Relaxed structures: I4/mmm Cs2HgO2(001) on Pm-3m SrZrO3(100)

5 cells of Cs2HgO2(001) on 5 of SrZrO3(100), with [210] along [012]; the film is strained by −5.0% and −5.0% in the plane and +4.8% along its normal. The learned potential PET-MAD placed the film on the substrate, for up to three pairs of terminations. DFT then relaxed up to 6 Å on each side of the interface, with the rest of the substrate held and the rest of the film rigid, and the same atoms of each slab alone.

The interface (30 Cs, 15 Hg, 105 O, 25 Sr and 25 Zr atoms), relaxed in r2SCAN+rVV10:
200
Lattice="4.1398 8.2797 0 -8.2797 4.1398 0 0 0 56" pbc="T T F"
O -2.088 2.053 7.003
O -6.228 6.193 7.003
O -2.088 6.193 7.003
O 2.052 6.193 7.003
O -2.088 10.333 7.003
Sr -8.268 4.151 7.314
Sr -4.128 4.151 7.314
Sr 0.012 4.151 7.314
Sr -4.128 8.29 7.314
Sr 0.012 8.29 7.314
Zr -2.071 2.069 9.028
Zr -6.21 6.209 9.028
Zr -2.071 6.209 9.028
Zr 2.069 6.209 9.028
Zr -2.071 10.349 9.028
O -0.002 2.063 9.085
O -6.213 4.137 9.085
O -2.073 4.137 9.085
O 2.067 4.137 9.085
O -4.142 6.203 9.085
O -0.003 6.203 9.085
O -2.073 8.277 9.085
O 2.067 8.277 9.085
O -4.142 10.342 9.085
O -0.002 10.342 9.085
O -2.07 2.069 11.16
Sr -4.14 4.137 11.22
Sr 0 4.137 11.22
O -6.21 6.209 11.16
O -2.07 6.209 11.16
O 2.069 6.209 11.16
Sr -4.14 8.277 11.22
Sr 0 8.277 11.22
O -2.07 10.348 11.16
Sr -4.14 12.417 11.22
O -4.14 2.07 13.216
Zr -2.07 2.07 13.216
O 0 2.07 13.216
O -6.21 4.14 13.216
O -2.07 4.14 13.216
O 2.07 4.14 13.216
Zr -6.21 6.21 13.216
O -4.14 6.21 13.216
Zr -2.07 6.21 13.216
O 0 6.21 13.216
Zr 2.07 6.21 13.216
O -2.07 8.28 13.216
O 2.07 8.28 13.216
O -4.14 10.35 13.216
Zr -2.07 10.35 13.216
Sr 0 0 15.285
O -2.07 2.07 15.285
Sr -4.14 4.14 15.285
Sr 0 4.14 15.285
O -6.21 6.21 15.285
O -2.07 6.21 15.285
O 2.07 6.21 15.285
Sr -4.14 8.28 15.285
Sr 0 8.28 15.285
O -2.07 10.35 15.285
O -4.14 2.07 17.355
Zr -2.07 2.07 17.355
O 0 2.07 17.355
O -6.21 4.14 17.355
O -2.07 4.14 17.355
O 2.07 4.14 17.355
Zr -6.21 6.21 17.355
O -4.14 6.21 17.355
Zr -2.07 6.21 17.355
O 0 6.21 17.355
Zr 2.07 6.21 17.355
O -2.07 8.28 17.355
O 2.07 8.28 17.355
O -4.14 10.35 17.355
Zr -2.07 10.35 17.355
Sr 0 0 19.425
O -2.07 2.07 19.425
Sr -4.14 4.14 19.425
Sr 0 4.14 19.425
O -6.21 6.21 19.425
O -2.07 6.21 19.425
O 2.07 6.21 19.425
Sr -4.14 8.28 19.425
Sr 0 8.28 19.425
O -2.07 10.35 19.425
O -6.21 4.14 21.134
O -0.001 6.212 21.134
Zr -2.07 2.071 21.521
O 0.008 2.219 21.503
O -2.22 4.149 21.503
Zr -6.197 6.169 21.469
Zr -2.03 6.223 21.469
Zr 2.029 6.196 21.469
O 2.216 8.271 21.508
O -0.01 10.201 21.508
Zr -2.085 10.39 21.469
O -4.126 6.261 21.641
O -6.157 8.265 21.635
O -2.126 8.295 21.638
O -4.156 10.299 21.637
O -6.317 5.72 23.521
O -1.575 6.105 23.52
O 1.575 6.307 23.521
Sr -4.143 8.279 23.531
O -1.972 10.849 23.52
O -2.069 2.072 23.602
Sr -0.092 3.947 23.671
Sr -3.95 4.048 23.666
Sr 3.948 8.372 23.669
Sr 0.093 8.469 23.666
O -4.073 6.22 25.247
O -2.082 8.348 25.243
O -4.21 10.339 25.249
O -6.201 8.211 25.254
Zr -6.173 6.109 25.405
Zr -1.971 6.248 25.401
Zr 1.968 6.172 25.404
Zr -2.109 10.45 25.401
O -4.162 2.084 25.509
O 0.018 2.056 25.516
O -2.058 4.16 25.513
O 2.053 8.26 25.511
Zr -2.073 2.071 25.887
O -6.212 4.14 26.022
O -0.003 6.211 26.022
O -2.079 2.072 27.966
Cs -4.156 8.286 28.249
Cs -5.115 2.658 28.557
Cs -1.505 5.105 28.555
Cs -7.332 5.63 28.554
Cs 1.468 7.322 28.555
O 1.267 4.376 29.236
O -4.386 5.429 29.234
O -1.301 8.052 29.232
O -3.924 11.141 29.234
Hg -2.084 2.073 30.035
Hg 1.262 4.5 31.177
Hg -4.517 5.431 31.176
Hg -1.308 7.929 31.174
Hg -3.806 11.139 31.176
O -2.09 2.074 31.972
O 1.213 4.62 33.147
O -4.641 5.386 33.145
O -1.268 7.812 33.144
O -3.693 11.184 33.146
Cs 0.802 1.662 33.577
Cs -1.682 4.973 33.577
Cs 1.63 7.457 33.577
Cs -4.166 8.285 33.577
Cs -0.854 10.769 33.577
Cs -2.097 2.075 36.065
Cs 1.215 4.559 36.065
Cs -4.581 5.387 36.065
Cs -1.269 7.871 36.065
Cs -3.753 11.183 36.065
O 0.8 1.659 36.655
O -1.684 4.971 36.655
O 1.628 7.455 36.655
O -4.168 8.282 36.655
O -0.856 10.766 36.655
Hg 0.8 1.66 38.64
Hg -1.684 4.972 38.64
Hg 1.628 7.456 38.64
Hg -4.168 8.284 38.64
Hg -0.856 10.768 38.64
O 0.799 1.66 40.626
O -1.684 4.972 40.626
O 1.627 7.456 40.626
O -4.168 8.284 40.626
O -0.856 10.767 40.626
Cs -2.096 2.075 41.213
Cs 1.216 4.559 41.213
Cs -4.58 5.387 41.213
Cs -1.268 7.871 41.213
Cs -3.752 11.183 41.213
Cs 0.801 1.661 43.701
Cs -1.683 4.973 43.701
Cs 1.629 7.457 43.701
Cs -4.167 8.285 43.701
Cs -0.855 10.769 43.701
O -2.098 2.073 44.29
O 1.214 4.557 44.29
O -4.582 5.385 44.29
O -1.27 7.869 44.29
O -3.754 11.18 44.29
Hg -2.096 2.074 46.262
Hg 1.216 4.558 46.262
Hg -4.58 5.386 46.262
Hg -1.268 7.87 46.262
Hg -3.752 11.181 46.262
O -2.091 2.074 48.228
O 1.221 4.558 48.228
O -4.575 5.386 48.228
O -1.263 7.87 48.228
O -3.747 11.182 48.228
Cs 0.807 1.662 48.965
Cs -1.677 4.974 48.965
Cs 1.635 7.458 48.965
Cs -4.161 8.286 48.965
Cs -0.849 10.77 48.965

The strained slab of I4/mmm Cs2HgO2(001) alone (30 Cs, 15 Hg and 30 O atoms), relaxed in r2SCAN+rVV10:
75
Lattice="4.1398 8.2797 0 -8.2797 4.1398 0 0 0 34.56" pbc="T T F"
Cs 0.801 1.663 7.019
Cs -1.684 4.976 7.02
Cs 1.627 7.46 7.015
Cs -4.169 8.287 7.021
Cs -0.856 10.771 7.02
O -2.097 2.076 7.693
O 1.215 4.562 7.694
O -4.581 5.389 7.695
O -1.268 7.873 7.694
O -3.754 11.185 7.693
Hg -2.102 2.076 9.66
Hg 1.21 4.561 9.66
Hg -4.586 5.388 9.661
Hg -1.274 7.872 9.661
Hg -3.759 11.184 9.659
O -2.107 2.075 11.626
O 1.205 4.56 11.626
O -4.591 5.388 11.627
O -1.279 7.871 11.627
O -3.763 11.183 11.626
Cs 0.793 1.662 12.236
Cs -1.69 4.974 12.236
Cs 1.621 7.458 12.236
Cs -4.174 8.286 12.236
Cs -0.862 10.77 12.236
Cs -2.105 2.076 14.724
Cs 1.206 4.56 14.724
Cs -4.589 5.388 14.724
Cs -1.277 7.872 14.724
Cs -3.761 11.183 14.724
O 0.791 1.659 15.313
O -1.692 4.971 15.313
O 1.619 7.455 15.313
O -4.176 8.283 15.313
O -0.864 10.767 15.313
Hg 0.792 1.661 17.299
Hg -1.692 4.972 17.299
Hg 1.62 7.456 17.299
Hg -4.176 8.284 17.299
Hg -0.864 10.768 17.299
O 0.791 1.66 19.285
O -1.693 4.972 19.285
O 1.619 7.456 19.285
O -4.177 8.284 19.285
O -0.865 10.768 19.285
Cs -2.104 2.076 19.872
Cs 1.207 4.56 19.872
Cs -4.588 5.388 19.872
Cs -1.277 7.872 19.872
Cs -3.76 11.184 19.872
Cs 0.792 1.662 22.36
Cs -1.691 4.974 22.36
Cs 1.621 7.457 22.36
Cs -4.175 8.286 22.36
Cs -0.863 10.769 22.36
O -2.106 2.073 22.949
O 1.205 4.557 22.949
O -4.59 5.385 22.949
O -1.278 7.869 22.949
O -3.762 11.181 22.949
Hg -2.105 2.074 24.92
Hg 1.207 4.558 24.92
Hg -4.588 5.386 24.92
Hg -1.277 7.87 24.92
Hg -3.76 11.182 24.92
O -2.099 2.075 26.886
O 1.212 4.559 26.886
O -4.583 5.387 26.886
O -1.272 7.871 26.886
O -3.755 11.183 26.886
Cs 0.798 1.662 27.624
Cs -1.686 4.974 27.624
Cs 1.626 7.458 27.624
Cs -4.17 8.286 27.624
Cs -0.858 10.77 27.624

The interface (30 Cs, 15 Hg, 105 O, 25 Sr and 25 Zr atoms), relaxed in r2SCAN+rVV10:
200
Lattice="4.1398 8.2797 0 -8.2797 4.1398 0 0 0 56" pbc="T T F"
Zr -2.072 2.065 7.214
O 0.002 2.064 7.228
O -6.204 4.136 7.227
O -2.064 4.136 7.227
Zr -6.212 6.205 7.214
O -4.138 6.204 7.228
Zr -2.072 6.205 7.214
O 0.002 6.204 7.228
Zr 2.068 6.205 7.214
O -6.204 8.276 7.227
O -2.064 8.276 7.227
O 2.075 8.276 7.227
O -4.138 10.344 7.228
Zr -2.072 10.345 7.214
O 0.002 10.344 7.228
Sr -4.148 4.134 9.048
Sr -0.008 4.134 9.048
Sr -4.148 8.274 9.048
Sr -0.008 8.274 9.048
Sr 4.132 8.274 9.048
O -2.065 2.068 9.168
O -6.205 6.208 9.168
O -2.065 6.208 9.168
O 2.075 6.208 9.168
O -2.065 10.348 9.168
O -4.136 2.07 11.254
Zr -2.069 2.069 11.259
O 0.004 2.07 11.254
O -6.196 4.139 11.256
O -2.056 4.139 11.256
Zr -6.209 6.209 11.259
O -4.136 6.21 11.254
Zr -2.069 6.209 11.259
O 0.004 6.21 11.254
Zr 2.071 6.209 11.259
O -6.196 8.279 11.256
O -2.056 8.279 11.256
O 2.084 8.279 11.256
O -4.136 10.35 11.254
Zr -2.069 10.349 11.259
Sr 0 0 13.305
O -2.07 2.07 13.305
Sr -4.14 4.14 13.305
Sr 0 4.14 13.305
O -6.21 6.21 13.305
O -2.07 6.21 13.305
O 2.07 6.21 13.305
Sr -4.14 8.28 13.305
Sr 0 8.28 13.305
O -2.07 10.35 13.305
O -4.14 2.07 15.375
Zr -2.07 2.07 15.375
O 0 2.07 15.375
O -6.21 4.14 15.375
O -2.07 4.14 15.375
O 2.07 4.14 15.375
Zr -6.21 6.21 15.375
O -4.14 6.21 15.375
Zr -2.07 6.21 15.375
O 0 6.21 15.375
Zr 2.07 6.21 15.375
O -2.07 8.28 15.375
O 2.07 8.28 15.375
O -4.14 10.35 15.375
Zr -2.07 10.35 15.375
Sr 0 0 17.445
O -2.07 2.07 17.445
Sr -4.14 4.14 17.445
Sr 0 4.14 17.445
O -6.21 6.21 17.445
O -2.07 6.21 17.445
O 2.07 6.21 17.445
Sr -4.14 8.28 17.445
Sr 0 8.28 17.445
O -2.07 10.35 17.445
O -4.14 2.07 19.515
Zr -2.07 2.07 19.515
O 0 2.07 19.515
O -6.21 4.14 19.515
O -2.07 4.14 19.515
O 2.07 4.14 19.515
Zr -6.21 6.21 19.515
O -4.14 6.21 19.515
Zr -2.07 6.21 19.515
O 0 6.21 19.515
Zr 2.07 6.21 19.515
O -2.07 8.28 19.515
O 2.07 8.28 19.515
O -4.14 10.35 19.515
Zr -2.07 10.35 19.515
Sr 0.04 4.141 21.393
Sr -8.202 4.22 21.483
O -2.019 6.013 21.528
Sr -4.148 8.306 21.458
O -1.744 2.231 21.603
Sr -4.192 4.177 21.594
O 2.248 5.98 21.592
O -6.451 6.309 21.625
Sr -0.133 8.302 21.562
O -2.304 10.335 21.556
O 0.02 10.285 23.237
O -4.162 6.442 23.277
O -6.136 4.156 23.388
O -0.016 6.172 23.4
O -2.062 8.301 23.434
O 2.154 8.273 23.399
Zr -2.162 6.197 23.56
Zr 2.108 6.208 23.631
Zr -2.06 2.072 23.651
Zr -2.088 10.425 23.677
O -2.2 4.141 23.925
Zr -6.222 6.158 23.853
O 2.037 4.15 23.997
O -4.142 10.315 24.055
O -0.009 2.114 24.252
Sr -0.137 8.263 25.127
Sr -0.047 4.581 25.325
Sr -4.013 8.083 25.296
O -1.963 6.463 25.599
O -1.599 10.275 25.635
O -2.516 1.724 25.661
O -5.435 5.972 25.687
O 1.63 6.524 25.662
Sr -4.024 3.783 25.816
Sr 3.307 8.294 25.908
Cs -6.496 3.841 28.189
Cs -0.75 2.947 28.262
Cs 2.404 5.34 28.323
Cs -3.251 6.46 28.358
O 2.992 8.316 28.437
Cs -0.098 8.791 28.393
O -3.618 3.506 28.499
O -0.402 5.81 29.006
O -2.973 9.361 29.031
O -6.244 6.622 29.108
Hg 3 8.326 30.434
Hg -3.676 3.49 30.493
Hg -0.395 5.846 30.956
Hg -6.223 6.694 31.044
Hg -2.922 9.273 30.976
O -3.737 3.432 32.45
O 2.974 8.362 32.39
O -0.389 5.899 32.923
O -2.846 9.186 32.941
O -6.213 6.756 33.013
Cs -0.805 3.001 33.374
Cs -6.601 3.829 33.374
Cs 2.507 5.485 33.374
Cs -3.289 6.313 33.374
Cs 0.023 8.797 33.374
Cs -3.704 3.415 35.862
Cs -0.392 5.899 35.862
Cs -6.188 6.727 35.862
Cs 2.92 8.383 35.862
Cs -2.876 9.211 35.862
O -0.807 2.998 36.451
O -6.603 3.826 36.451
O 2.505 5.482 36.451
O -3.291 6.31 36.451
O 0.021 8.794 36.451
Hg -0.807 3 38.437
Hg -6.602 3.828 38.437
Hg 2.505 5.484 38.437
Hg -3.291 6.312 38.437
Hg 0.021 8.796 38.437
O -0.807 2.999 40.422
O -6.603 3.828 40.422
O 2.505 5.483 40.422
O -3.291 6.311 40.422
O 0.021 8.795 40.422
Cs -3.703 3.415 41.01
Cs -0.391 5.899 41.01
Cs -6.187 6.727 41.01
Cs 2.921 8.383 41.01
Cs -2.875 9.211 41.01
Cs -0.806 3.001 43.497
Cs -6.602 3.829 43.497
Cs 2.506 5.485 43.497
Cs -3.29 6.313 43.497
Cs 0.022 8.797 43.497
O -3.705 3.412 44.087
O -0.393 5.896 44.087
O -6.189 6.724 44.087
O 2.919 8.38 44.087
O -2.877 9.208 44.087
Hg -3.703 3.413 46.058
Hg -0.391 5.897 46.058
Hg -6.187 6.725 46.058
Hg 2.921 8.381 46.058
Hg -2.875 9.209 46.058
O -3.698 3.414 48.024
O -0.386 5.898 48.024
O -6.182 6.726 48.024
O 2.926 8.382 48.024
O -2.87 9.21 48.024
Cs -0.8 3.002 48.762
Cs -6.596 3.83 48.762
Cs 2.512 5.486 48.762
Cs -3.284 6.314 48.762
Cs 0.028 8.797 48.762
